Relaxed crystal structures

Ba3Sc2O5F2 (I4/mmm), relaxed in r2SCAN:
{"group": "I4/mmm", "cell": {"a": 4.154, "c": 22.146}, "sites": [["Ba", "2a", 0, 0, 0], ["Ba", "4e", 0, 0, 0.1755], ["Sc", "4e", 0, 0, 0.4097], ["O", "2b", 0, 0, 0.5], ["O", "8g", 0, 0.5, 0.1014], ["F", "4e", 0, 0, 0.2998]]}

TmSc(BO3)2 (R-3), relaxed in r2SCAN:
{"group": "R-3", "cell": {"a": 4.838, "c": 15.754}, "sites": [["Tm", "3a", 0, 0, 0], ["Sc", "3b", 0, 0, 0.5], ["B", "6c", 0, 0, 0.2463], ["O", "18f", 0.0136, 0.2913, 0.2474]]}

Cd2ScSbO6 (P21/c), relaxed in r2SCAN:
{"group": "P2_1/c", "cell": {"a": 5.443, "b": 5.58, "c": 9.561, "beta": 124.76}, "sites": [["Cd", "4e", 0.26, 0.0451, 0.7484], ["Sc", "2a", 0, 0, 0], ["Sb", "2d", 0.5, 0, 0.5], ["O", "4e", 0.1508, 0.0454, 0.2586], ["O", "4e", 0.2592, 0.6929, 0.0546], ["O", "4e", 0.3724, 0.2067, 0.0598]]}
